Relaxed crystal structures

CrPdAu3 (Cmcm), relaxed in r2SCAN:
{"group": "Cmcm", "cell": {"a": 3.996, "b": 20.117, "c": 4.078}, "sites": [["Cr", "4c", 0, 0.2496, 0.25], ["Pd", "4c", 0, 0.6564, 0.25], ["Au", "4c", 0, 0.8424, 0.25], ["Au", "4c", 0, 0.0531, 0.25], ["Au", "4c", 0, 0.447, 0.25]]}
